Relaxed structures from a DFT study of these cases:
- H2 adsorbed on amorphous SiO2 with 4.1 OH per nm², carrying the product of O-H* + Mo(cht)(CO)3 → O-Mo(CO)3(cht·H)*
- the reaction Mo(CO)3(cht·H)* + H2 → MoH(CO)3* + cht·H2 on amorphous SiO2 with 4.1 OH per nm², carrying the product of O-H* + Mo(cht)(CO)3 → O-Mo(CO)3(cht·H)*
- the reaction Mo(CO)3(cht·H)* + H2 → Mo(CO)2(cht·H)(H2)* + CO on amorphous SiO2 with 4.1 OH per nm², carrying the product of O-H* + Mo(cht)(CO)3 → O-Mo(CO)3(cht·H)*
- the reaction Mo(CO)3(cht·H)* + H2 → MoH(CO)3(cht·H)* + H* (with that H on an atom that held the fragment) on amorphous SiO2 with 4.1 OH per nm², carrying the product of O-H* + Mo(cht)(CO)3 → O-Mo(CO)3(cht·H)*

They can include metastable forms and reference structures, such as a clean host or a free molecule. Learned potentials proposed many of the starting structures, and made any amorphous part.

A slab (C10H22MoO63Si29), relaxed in r2SCAN+rVV10 with the first 34 atoms held:
125
Lattice="12.0481 0 0 -0.1842 12.0409 0 0 0 30" pbc="T T F"
H 6.495 8.504 6
H 1.397 2.37 6.221
H 5.891 4.253 6.189
H 11.44 11.547 6.236
O 0.269 11.59 6.618
O 0.771 2.226 6.933
O 8.161 3.645 7.092
H 10.634 4.226 7.212
Si 6.606 3.958 7.436
Si 6.571 8.685 7.449
Si 0.771 0.764 7.654
O 7.192 10.182 7.744
H 2.94 4.14 7.884
Si 9.444 3.98 8.027
O 5.941 2.668 8.148
O 7.549 7.546 8.092
O 5.076 8.57 8.086
O 2.237 0.405 8.21
O 6.488 5.182 8.481
O 9.145 0.083 8.704
O 11.695 0.874 8.784
O 9.067 5.368 8.81
O 3.884 10.753 8.875
O 9.703 2.679 8.951
Si 7.654 6.183 8.968
Si 7.948 10.878 9
Si 3.326 0.06 9.346
Si 10.2 1.178 9.301
Si 4.285 9.267 9.312
O 8.806 9.659 9.647
O 2.968 8.441 9.835
O 6.863 11.426 10.101
O 5.329 9.28 10.562
O 2.308 11.819 10.685
Si 3.023 4.298 9.331
O 3.026 5.893 9.462
O 4.469 1.163 9.659
Si 5.365 2.511 9.663
O 4.39 3.745 9.993
O 1.816 3.596 10.156
O 7.316 6.42 10.533
Si 2.849 7.021 10.574
O 6.541 2.6 10.785
O 10.353 1.097 10.902
Si 9.194 9.467 11.218
O 1.402 6.784 11.269
O 11.735 3.283 11.536
O 10.67 10.008 11.522
O 4.129 7.033 11.587
Si 1.301 3.32 11.669
O 9.001 7.953 11.711
Si 7.108 11.489 11.702
O 9.044 3.181 11.754
Si 10.458 2.372 11.907
Si 4.966 8.402 11.913
Si 7.619 2.428 11.984
Si 7.659 7.071 11.967
Si 2.002 0.285 12.14
O 7.973 0.853 12.057
O 8.164 10.347 12.104
O 1.954 1.922 12.22
O 0.324 11.799 12.379
O 6.408 7.986 12.495
O 1.694 4.584 12.644
Si 1.162 6.134 12.744
O 5.856 11.321 12.712
Si 11.399 10.605 12.835
O 3.985 9.263 12.862
O 7.939 6.019 13.152
O 11.708 6.159 13.347
O 2.76 11.628 13.269
O 10.723 1.856 13.402
O 0.202 9.357 13.409
O 7.099 2.783 13.47
O 1.957 7.199 13.699
O 10.321 11.278 13.875
H 4.185 2.878 14.037
Si 3.369 10.28 13.959
Si 1.153 8.463 14.38
H 8.009 10.361 14.441
Si 5.963 11.277 14.359
Si 10.295 0.747 14.496
H 4.318 5.452 14.5
H 5.74 4.47 14.662
Si 8.271 6.377 14.724
O 9.702 7.161 14.74
O 7.139 10.265 14.847
O 6.261 0.736 14.91
O 8.775 1.129 14.904
Si 7.348 1.936 14.863
H 2.857 3.662 14.855
Si 11.199 6.574 14.868
O 2.288 9.497 14.886
O 4.571 10.713 14.938
C 3.91 3.381 14.966
C 4.755 4.642 15.103
H 7.06 8.252 15.148
O 7.123 7.312 15.373
O 0.153 7.746 15.432
O 8.493 5.046 15.592
H 7.87 4.272 15.746
O 11.269 0.791 15.784
H 4.033 1.336 15.772
O 11.258 5.298 15.855
H 10.372 4.924 16.003
C 3.967 2.371 16.089
O 7.119 2.961 16.052
H 11.164 1.53 16.388
C 4.941 5.185 16.479
H 5.574 6.068 16.498
H 9.611 2.748 17.294
C 3.455 2.567 17.357
H 10.199 3.044 17.644
C 4.218 4.979 17.638
Mo 5.716 3.129 17.713
H 3.116 1.708 17.928
C 6.307 1.234 17.999
C 3.548 3.794 18.073
O 6.583 0.137 18.172
H 4.339 5.726 18.418
C 7.229 4.208 18.488
O 8.02 4.876 18.975
H 3.086 3.835 19.052
C 5.437 2.914 19.648
O 5.356 2.753 20.784

A slab (C10H22MoO63Si29), relaxed in r2SCAN+rVV10 with the first 34 atoms held:
125
Lattice="12.0481 0 0 -0.1842 12.0409 0 0 0 30" pbc="T T F"
H 6.495 8.504 6
H 1.397 2.37 6.221
H 5.891 4.253 6.189
H 11.44 11.547 6.236
O 0.269 11.59 6.618
O 0.771 2.226 6.933
O 8.161 3.645 7.092
H 10.634 4.226 7.212
Si 6.606 3.958 7.436
Si 6.571 8.685 7.449
Si 0.771 0.764 7.654
O 7.192 10.182 7.744
H 2.94 4.14 7.884
Si 9.444 3.98 8.027
O 5.941 2.668 8.148
O 7.549 7.546 8.092
O 5.076 8.57 8.086
O 2.237 0.405 8.21
O 6.488 5.182 8.481
O 9.145 0.083 8.704
O 11.695 0.874 8.784
O 9.067 5.368 8.81
O 3.884 10.753 8.875
O 9.703 2.679 8.951
Si 7.654 6.183 8.968
Si 7.948 10.878 9
Si 3.326 0.06 9.346
Si 10.2 1.178 9.301
Si 4.285 9.267 9.312
O 8.806 9.659 9.647
O 2.968 8.441 9.835
O 6.863 11.426 10.101
O 5.329 9.28 10.562
O 2.308 11.819 10.685
Si 3.023 4.298 9.331
O 3.025 5.893 9.462
O 4.469 1.163 9.659
Si 5.365 2.511 9.663
O 4.391 3.746 9.993
O 1.816 3.596 10.156
O 7.316 6.42 10.533
Si 2.848 7.021 10.574
O 6.541 2.6 10.785
O 10.352 1.097 10.902
Si 9.194 9.467 11.218
O 1.401 6.784 11.269
O 11.735 3.283 11.535
O 10.67 10.008 11.522
O 4.128 7.033 11.586
Si 1.3 3.32 11.668
O 9 7.953 11.711
Si 7.108 11.488 11.702
O 9.044 3.181 11.753
Si 10.458 2.372 11.907
Si 4.966 8.401 11.913
Si 7.619 2.429 11.984
Si 7.659 7.07 11.968
Si 2.002 0.285 12.14
O 7.973 0.853 12.058
O 8.165 10.347 12.104
O 1.953 1.922 12.22
O 0.324 11.799 12.379
O 6.408 7.986 12.495
O 1.693 4.584 12.643
Si 1.162 6.134 12.744
O 5.856 11.32 12.711
Si 11.4 10.605 12.835
O 3.985 9.262 12.862
O 7.939 6.019 13.152
O 11.707 6.159 13.346
O 2.761 11.628 13.269
O 10.723 1.856 13.401
O 0.202 9.357 13.409
O 7.101 2.784 13.471
O 1.957 7.198 13.699
O 10.322 11.278 13.875
H 4.188 2.893 14.024
Si 3.368 10.28 13.959
Si 1.153 8.463 14.38
H 8.01 10.361 14.442
Si 5.963 11.276 14.359
Si 10.296 0.747 14.495
H 4.334 5.461 14.501
H 5.75 4.472 14.668
Si 8.271 6.376 14.725
O 9.702 7.16 14.741
H 2.862 3.678 14.844
O 7.139 10.263 14.847
O 6.262 0.735 14.907
O 8.776 1.129 14.904
Si 7.349 1.935 14.863
Si 11.199 6.573 14.868
O 2.288 9.497 14.886
O 4.571 10.713 14.938
C 3.913 3.391 14.956
C 4.764 4.647 15.103
H 7.059 8.25 15.148
O 7.122 7.311 15.373
O 0.153 7.745 15.432
O 8.493 5.046 15.593
H 4.027 1.34 15.748
H 7.87 4.271 15.749
O 11.271 0.792 15.783
O 11.258 5.297 15.854
H 10.373 4.923 16.004
C 3.961 2.373 16.071
O 7.119 2.959 16.054
H 11.167 1.532 16.386
C 4.944 5.182 16.483
H 5.578 6.063 16.509
C 3.446 2.563 17.339
H 9.609 2.755 17.286
C 4.214 4.972 17.637
H 10.193 3.037 17.656
Mo 5.707 3.117 17.709
H 3.103 1.702 17.903
C 6.295 1.22 17.988
C 3.539 3.786 18.062
O 6.571 0.123 18.161
H 4.332 5.713 18.421
C 7.221 4.183 18.5
H 3.072 3.823 19.038
O 8.012 4.841 18.997
C 5.415 2.888 19.639
O 5.326 2.719 20.774

A slab (C10H20MoO63Si29), relaxed in r2SCAN+rVV10 with the first 34 atoms held:
123
Lattice="12.0481 0 0 -0.1842 12.0409 0 0 0 30" pbc="T T F"
H 6.495 8.504 6
H 1.397 2.37 6.221
H 5.891 4.253 6.189
H 11.44 11.547 6.236
O 0.269 11.59 6.618
O 0.771 2.226 6.933
O 8.161 3.645 7.092
H 10.634 4.226 7.212
Si 6.606 3.958 7.436
Si 6.571 8.685 7.449
Si 0.771 0.764 7.654
O 7.192 10.182 7.744
H 2.94 4.14 7.884
Si 9.444 3.98 8.027
O 5.941 2.668 8.148
O 7.549 7.546 8.092
O 5.076 8.57 8.086
O 2.237 0.405 8.21
O 6.488 5.182 8.481
O 9.145 0.083 8.704
O 11.695 0.874 8.784
O 9.067 5.368 8.81
O 3.884 10.753 8.875
O 9.703 2.679 8.951
Si 7.654 6.183 8.968
Si 7.948 10.878 9
Si 3.326 0.06 9.346
Si 10.2 1.178 9.301
Si 4.285 9.267 9.312
O 8.806 9.659 9.647
O 2.968 8.441 9.835
O 6.863 11.426 10.101
O 5.329 9.28 10.562
O 2.308 11.819 10.685
Si 3.024 4.299 9.33
O 3.026 5.895 9.459
O 4.468 1.164 9.659
Si 5.365 2.512 9.663
O 4.391 3.747 9.991
O 1.819 3.598 10.16
O 7.316 6.421 10.533
Si 2.851 7.02 10.574
O 6.541 2.604 10.784
O 10.355 1.097 10.902
Si 9.192 9.47 11.219
O 1.406 6.776 11.272
O 11.74 3.282 11.539
O 10.668 10.009 11.525
O 4.131 7.033 11.584
O 9.049 3.186 11.736
Si 1.306 3.319 11.672
O 8.999 7.955 11.713
Si 7.107 11.492 11.702
Si 10.458 2.376 11.902
Si 4.965 8.402 11.914
Si 7.624 2.435 11.978
Si 7.658 7.072 11.967
Si 2.002 0.283 12.14
O 7.971 0.858 12.054
O 8.164 10.352 12.105
O 1.957 1.92 12.224
O 0.322 11.801 12.379
O 6.408 7.988 12.496
O 1.701 4.578 12.653
Si 1.168 6.129 12.748
O 5.853 11.324 12.709
Si 11.401 10.604 12.838
O 3.983 9.261 12.862
O 7.937 6.02 13.151
O 11.712 6.152 13.348
O 2.755 11.622 13.27
O 10.708 1.863 13.401
O 0.204 9.355 13.41
O 7.127 2.797 13.469
O 1.959 7.197 13.702
O 10.328 11.276 13.884
Si 3.367 10.277 13.961
Si 1.153 8.46 14.381
Si 5.953 11.291 14.358
Si 10.293 0.747 14.492
H 8.007 10.393 14.455
H 5.032 3.212 14.616
H 3.331 3.529 14.593
Si 8.269 6.378 14.722
O 9.702 7.157 14.737
O 6.237 0.758 14.892
O 8.765 1.098 14.895
Si 7.355 1.932 14.853
H 5.02 5.51 14.877
Si 11.198 6.568 14.866
O 2.287 9.494 14.889
O 7.134 10.288 14.852
O 4.567 10.715 14.938
H 7.052 8.252 15.142
C 4.214 3.561 15.246
O 7.123 7.315 15.373
O 0.152 7.74 15.432
O 8.484 5.051 15.601
H 7.86 4.275 15.744
C 4.48 4.998 15.676
O 11.273 0.813 15.778
H 3.525 5.526 15.778
O 11.247 5.29 15.852
H 3.835 1.555 15.96
O 7.129 2.953 16.047
H 10.354 4.94 16.015
H 11.289 1.628 16.283
C 3.984 2.565 16.333
H 6.003 5.978 16.921
C 5.227 5.222 16.97
C 3.583 2.747 17.644
C 6.298 0.99 17.883
Mo 5.941 2.964 17.857
O 6.237 11.894 17.944
H 3.141 1.887 18.138
C 4.722 4.952 18.224
C 7.678 3.705 18.539
C 3.92 3.815 18.534
O 8.642 4.157 18.958
H 5.081 5.525 19.074
H 3.543 3.732 19.546
C 5.825 2.532 19.774
O 5.835 2.24 20.887

A slab (C10H20MoO63Si29), relaxed in r2SCAN+rVV10 with the first 34 atoms held:
123
Lattice="12.0481 0 0 -0.1842 12.0409 0 0 0 30" pbc="T T F"
H 6.495 8.504 6
H 1.397 2.37 6.221
H 5.891 4.253 6.189
H 11.44 11.547 6.236
O 0.269 11.59 6.618
O 0.771 2.226 6.933
O 8.161 3.645 7.092
H 10.634 4.226 7.212
Si 6.606 3.958 7.436
Si 6.571 8.685 7.449
Si 0.771 0.764 7.654
O 7.192 10.182 7.744
H 2.94 4.14 7.884
Si 9.444 3.98 8.027
O 5.941 2.668 8.148
O 7.549 7.546 8.092
O 5.076 8.57 8.086
O 2.237 0.405 8.21
O 6.488 5.182 8.481
O 9.145 0.083 8.704
O 11.695 0.874 8.784
O 9.067 5.368 8.81
O 3.884 10.753 8.875
O 9.703 2.679 8.951
Si 7.654 6.183 8.968
Si 7.948 10.878 9
Si 3.326 0.06 9.346
Si 10.2 1.178 9.301
Si 4.285 9.267 9.312
O 8.806 9.659 9.647
O 2.968 8.441 9.835
O 6.863 11.426 10.101
O 5.329 9.28 10.562
O 2.308 11.819 10.685
Si 3.024 4.299 9.33
O 3.027 5.895 9.46
O 4.468 1.164 9.659
Si 5.365 2.511 9.663
O 4.392 3.747 9.991
O 1.819 3.598 10.159
O 7.316 6.421 10.533
Si 2.851 7.02 10.574
O 6.541 2.603 10.785
O 10.356 1.097 10.902
Si 9.192 9.47 11.219
O 1.406 6.777 11.272
O 11.74 3.282 11.537
O 10.668 10.009 11.525
O 4.131 7.033 11.585
O 9.049 3.186 11.735
Si 1.305 3.319 11.672
O 8.999 7.955 11.712
Si 7.107 11.492 11.702
Si 10.459 2.376 11.901
Si 4.965 8.402 11.914
Si 7.625 2.434 11.977
Si 7.658 7.072 11.967
Si 2.002 0.284 12.14
O 7.972 0.858 12.053
O 8.164 10.351 12.105
O 1.957 1.921 12.224
O 0.321 11.801 12.378
O 6.408 7.988 12.496
O 1.699 4.579 12.653
Si 1.167 6.129 12.748
O 5.853 11.324 12.709
Si 11.402 10.605 12.837
O 3.984 9.262 12.863
O 7.936 6.02 13.152
O 11.711 6.153 13.348
O 2.754 11.622 13.27
O 10.709 1.863 13.401
O 0.205 9.356 13.408
O 7.129 2.796 13.469
O 1.958 7.197 13.702
O 10.329 11.276 13.884
Si 3.366 10.278 13.961
Si 1.153 8.461 14.381
Si 5.954 11.29 14.358
Si 10.296 0.748 14.492
H 8.006 10.388 14.455
H 5.047 3.233 14.596
H 3.342 3.53 14.556
Si 8.266 6.379 14.724
O 9.7 7.159 14.738
O 6.241 0.756 14.893
O 8.768 1.099 14.897
Si 7.357 1.932 14.854
H 5.003 5.529 14.877
Si 11.196 6.57 14.865
O 2.287 9.494 14.889
O 7.133 10.285 14.852
O 4.566 10.717 14.938
H 7.049 8.252 15.143
C 4.218 3.567 15.22
O 7.12 7.315 15.374
O 0.151 7.742 15.431
O 8.483 5.053 15.602
H 7.859 4.276 15.744
C 4.462 5.003 15.665
O 11.278 0.814 15.776
H 3.5 5.519 15.764
H 3.856 1.55 15.91
O 11.246 5.292 15.852
O 7.13 2.954 16.046
H 10.353 4.942 16.016
H 11.294 1.629 16.282
C 3.986 2.559 16.294
H 5.962 5.988 16.934
C 5.196 5.221 16.968
C 3.573 2.722 17.603
Mo 5.928 2.972 17.846
C 6.309 1.002 17.89
O 6.271 11.91 17.963
H 3.138 1.851 18.085
C 4.677 4.936 18.215
C 7.654 3.732 18.533
C 3.885 3.786 18.505
O 8.613 4.19 18.955
H 5.016 5.506 19.074
H 3.498 3.691 19.512
C 5.805 2.554 19.765
O 5.816 2.268 20.88

A slab (C9H22MoO62Si29), relaxed in r2SCAN+rVV10 with the first 34 atoms held:
123
Lattice="12.0481 0 0 -0.1842 12.0409 0 0 0 30" pbc="T T F"
H 6.495 8.504 6
H 1.397 2.37 6.221
H 5.891 4.253 6.189
H 11.44 11.547 6.236
O 0.269 11.59 6.618
O 0.771 2.226 6.933
O 8.161 3.645 7.092
H 10.634 4.226 7.212
Si 6.606 3.958 7.436
Si 6.571 8.685 7.449
Si 0.771 0.764 7.654
O 7.192 10.182 7.744
H 2.94 4.14 7.884
Si 9.444 3.98 8.027
O 5.941 2.668 8.148
O 7.549 7.546 8.092
O 5.076 8.57 8.086
O 2.237 0.405 8.21
O 6.488 5.182 8.481
O 9.145 0.083 8.704
O 11.695 0.874 8.784
O 9.067 5.368 8.81
O 3.884 10.753 8.875
O 9.703 2.679 8.951
Si 7.654 6.183 8.968
Si 7.948 10.878 9
Si 3.326 0.06 9.346
Si 10.2 1.178 9.301
Si 4.285 9.267 9.312
O 8.806 9.659 9.647
O 2.968 8.441 9.835
O 6.863 11.426 10.101
O 5.329 9.28 10.562
O 2.308 11.819 10.685
Si 3.026 4.299 9.33
O 3.032 5.895 9.457
O 4.469 1.164 9.659
Si 5.366 2.511 9.663
O 4.393 3.747 9.992
O 1.82 3.6 10.159
O 7.316 6.421 10.533
Si 2.852 7.019 10.572
O 6.541 2.6 10.785
O 10.355 1.099 10.902
Si 9.192 9.469 11.219
O 1.406 6.774 11.267
O 11.738 3.288 11.532
O 10.667 10.01 11.527
O 4.13 7.033 11.586
O 9.046 3.186 11.739
Si 1.304 3.321 11.67
O 8.999 7.954 11.712
Si 7.107 11.491 11.703
Si 10.458 2.379 11.9
Si 4.965 8.403 11.914
Si 7.622 2.432 11.981
Si 7.658 7.072 11.967
Si 2.001 0.283 12.14
O 7.973 0.856 12.057
O 8.163 10.349 12.105
O 1.952 1.921 12.221
O 0.322 11.799 12.381
O 6.408 7.987 12.496
O 1.699 4.579 12.652
Si 1.167 6.13 12.744
O 5.853 11.321 12.709
Si 11.396 10.608 12.841
O 3.983 9.262 12.862
O 7.937 6.019 13.151
O 11.71 6.154 13.343
O 2.756 11.624 13.269
O 10.717 1.869 13.398
O 0.193 9.358 13.419
O 7.121 2.794 13.471
O 1.955 7.202 13.695
O 10.321 11.284 13.883
Si 3.367 10.279 13.961
Si 1.151 8.462 14.381
H 8.006 10.371 14.444
Si 5.958 11.282 14.358
Si 10.299 0.757 14.492
H 4.924 2.992 14.556
H 3.19 3.069 14.567
H 4.539 5.294 14.589
Si 8.266 6.377 14.722
O 9.701 7.156 14.738
O 7.135 10.269 14.846
O 6.259 0.743 14.897
O 8.779 1.126 14.908
Si 7.354 1.936 14.86
Si 11.198 6.567 14.861
O 2.285 9.496 14.887
O 4.568 10.714 14.938
H 7.05 8.252 15.142
C 4.078 3.283 15.177
O 7.123 7.314 15.374
O 0.154 7.734 15.432
C 4.149 4.776 15.468
O 8.481 5.049 15.601
H 3.133 5.157 15.623
H 7.85 4.276 15.74
O 11.293 0.815 15.768
O 11.242 5.285 15.844
O 7.11 2.96 16.048
H 10.347 4.927 15.981
H 3.935 1.342 16.128
H 11.341 1.64 16.256
C 4.018 2.395 16.386
H 5.693 5.975 16.508
C 4.955 5.197 16.674
C 3.519 2.702 17.661
Mo 5.809 3.011 17.756
C 6.168 1.074 17.91
C 4.537 5.012 17.97
O 6.09 11.977 18.026
H 3.096 1.887 18.239
H 7.33 4.105 18.157
C 3.779 3.881 18.41
H 7.549 3.38 18.466
H 4.908 5.669 18.75
H 3.426 3.89 19.434
C 5.71 2.728 19.698
O 5.723 2.51 20.829
